Relaxed structures: P63/mmc NiSb(10-10) on P63/mmc Mg(10-10)

4 cells of NiSb(10-10) on 5 of Mg(10-10), with [0001] along [0001]; the film is strained by +2.6% and +0.3% in the plane and −1.2% along its normal. The learned potential PET-MAD placed the film on the substrate, for up to three pairs of terminations. DFT then relaxed up to 6 Å on each side of the interface, with the rest of the substrate held and the rest of the film rigid, and the same atoms of each slab alone.

The interface (50 Mg, 32 Ni and 32 Sb atoms), relaxed in r2SCAN+rVV10:
114
Lattice="0 5.2365 0 -15.7088 0 0 0 0 38.4" pbc="T T F"
Mg -12.571 3.925 6.532
Mg -9.429 3.925 6.532
Mg -6.287 3.925 6.532
Mg -3.146 3.925 6.532
Mg -0.004 3.925 6.532
Mg -14.142 1.307 7.295
Mg -11 1.307 7.295
Mg -7.858 1.307 7.295
Mg -4.717 1.307 7.295
Mg -1.575 1.307 7.295
Mg -14.141 3.926 9.222
Mg -10.999 3.926 9.222
Mg -7.857 3.926 9.222
Mg -4.716 3.926 9.222
Mg -1.574 3.926 9.222
Mg -12.569 1.31 10.074
Mg -9.427 1.31 10.074
Mg -6.285 1.31 10.074
Mg -3.144 1.31 10.074
Mg -0.002 1.31 10.074
Mg -12.567 3.927 11.928
Mg -9.425 3.927 11.928
Mg -6.284 3.927 11.928
Mg -3.142 3.927 11.928
Mg 0 3.927 11.928
Mg -14.138 1.309 12.835
Mg -10.996 1.309 12.835
Mg -7.854 1.309 12.835
Mg -4.713 1.309 12.835
Mg -1.571 1.309 12.835
Mg -14.139 3.93 14.558
Mg -10.959 3.931 14.597
Mg -1.612 3.927 14.588
Mg -7.831 3.927 14.671
Mg -4.749 3.925 14.663
Mg -12.565 1.317 15.629
Mg -0.003 1.311 15.626
Mg -9.421 1.314 15.686
Mg -6.287 1.304 15.746
Mg -3.149 1.306 15.674
Mg -15.693 3.931 17.111
Mg -12.604 3.939 17.119
Mg -9.497 3.935 17.296
Mg -3.086 3.924 17.259
Mg -6.28 3.919 17.515
Mg -14.141 1.311 18.581
Mg -10.963 1.307 18.597
Mg -1.612 1.302 18.594
Mg -7.822 1.301 18.669
Mg -4.763 1.3 18.654
Sb -12.137 3.917 19.836
Sb -8.227 3.918 19.823
Sb -4.253 3.918 19.82
Sb -0.345 3.917 19.841
Ni -6.242 0.018 20.796
Ni -6.242 2.581 20.795
Ni -10.165 0.007 20.891
Ni -2.316 0.004 20.905
Ni -10.165 2.592 20.892
Ni -2.316 2.594 20.905
Ni -14.094 2.606 20.954
Ni -14.094 5.23 20.952
Sb -12.125 1.299 21.973
Sb -8.194 1.299 21.976
Sb -4.29 1.299 21.973
Sb -0.354 1.299 21.972
Sb -10.168 3.918 23.114
Sb -6.241 3.917 23.062
Sb -2.315 3.917 23.122
Sb -14.095 3.918 23.152
Ni -12.125 2.614 24.217
Ni -8.196 2.617 24.206
Ni -4.288 2.617 24.206
Ni -0.356 2.613 24.218
Ni -12.124 5.221 24.218
Ni -8.195 5.217 24.206
Ni -4.288 5.218 24.206
Ni -0.356 5.221 24.219
Sb -14.096 1.299 25.32
Sb -10.168 1.299 25.32
Sb -6.241 1.299 25.32
Sb -2.314 1.299 25.32
Sb -12.132 3.917 26.454
Sb -8.205 3.917 26.454
Sb -4.277 3.917 26.454
Sb -0.35 3.917 26.454
Ni -14.095 2.619 27.554
Ni -10.168 2.619 27.554
Ni -6.241 2.619 27.554
Ni -2.314 2.619 27.554
Ni -14.096 5.215 27.555
Ni -10.169 5.215 27.555
Ni -6.242 5.215 27.555
Ni -2.315 5.215 27.555
Sb -12.132 1.299 28.593
Sb -8.205 1.299 28.593
Sb -4.278 1.299 28.593
Sb -0.351 1.299 28.593
Sb -14.096 3.916 29.895
Sb -10.169 3.916 29.895
Sb -6.242 3.916 29.895
Sb -2.315 3.916 29.895
Ni -12.133 0.03 30.774
Ni -8.206 0.03 30.774
Ni -4.279 0.03 30.774
Ni -0.352 0.03 30.774
Ni -12.132 2.564 30.776
Ni -8.205 2.564 30.776
Ni -4.277 2.564 30.776
Ni -0.35 2.564 30.776
Sb -14.095 1.297 31.911
Sb -10.168 1.297 31.911
Sb -6.24 1.297 31.911
Sb -2.313 1.297 31.911

The strained slab of P63/mmc NiSb(10-10) alone (32 Ni and 32 Sb atoms), relaxed in r2SCAN+rVV10:
64
Lattice="0 5.2365 0 -15.7088 0 0 0 0 25.6" pbc="T T F"
Sb -12.132 3.917 6.756
Sb -8.205 3.917 6.756
Sb -4.278 3.917 6.756
Sb -0.351 3.917 6.756
Ni -14.096 2.655 7.906
Ni -10.169 2.655 7.906
Ni -6.242 2.655 7.906
Ni -2.315 2.655 7.906
Ni -14.096 5.178 7.906
Ni -10.169 5.178 7.906
Ni -6.242 5.178 7.906
Ni -2.314 5.178 7.906
Sb -12.133 1.299 8.781
Sb -8.205 1.299 8.781
Sb -4.278 1.299 8.781
Sb -0.351 1.299 8.781
Sb -14.096 3.917 10.081
Sb -10.168 3.917 10.081
Sb -6.241 3.917 10.081
Sb -2.314 3.917 10.081
Ni -12.132 0.002 11.136
Ni -8.205 0.002 11.136
Ni -4.278 0.002 11.136
Ni -0.35 0.002 11.136
Ni -12.132 2.595 11.136
Ni -8.205 2.595 11.136
Ni -4.278 2.595 11.136
Ni -0.35 2.595 11.136
Sb -14.096 1.299 12.232
Sb -10.168 1.299 12.232
Sb -6.241 1.299 12.232
Sb -2.314 1.299 12.232
Sb -12.132 3.917 13.366
Sb -8.205 3.917 13.366
Sb -4.277 3.917 13.366
Sb -0.35 3.917 13.366
Ni -14.095 2.619 14.466
Ni -10.168 2.619 14.466
Ni -6.241 2.619 14.466
Ni -2.314 2.619 14.466
Ni -14.096 5.215 14.467
Ni -10.169 5.215 14.467
Ni -6.242 5.215 14.467
Ni -2.315 5.215 14.467
Sb -12.132 1.299 15.505
Sb -8.205 1.299 15.505
Sb -4.278 1.299 15.505
Sb -0.351 1.299 15.505
Sb -14.096 3.916 16.807
Sb -10.169 3.916 16.807
Sb -6.242 3.916 16.807
Sb -2.315 3.916 16.807
Ni -12.133 0.03 17.686
Ni -8.206 0.03 17.686
Ni -4.279 0.03 17.686
Ni -0.352 0.03 17.686
Ni -12.132 2.564 17.688
Ni -8.205 2.564 17.688
Ni -4.277 2.564 17.688
Ni -0.35 2.564 17.688
Sb -14.095 1.297 18.823
Sb -10.168 1.297 18.823
Sb -6.24 1.297 18.823
Sb -2.313 1.297 18.823
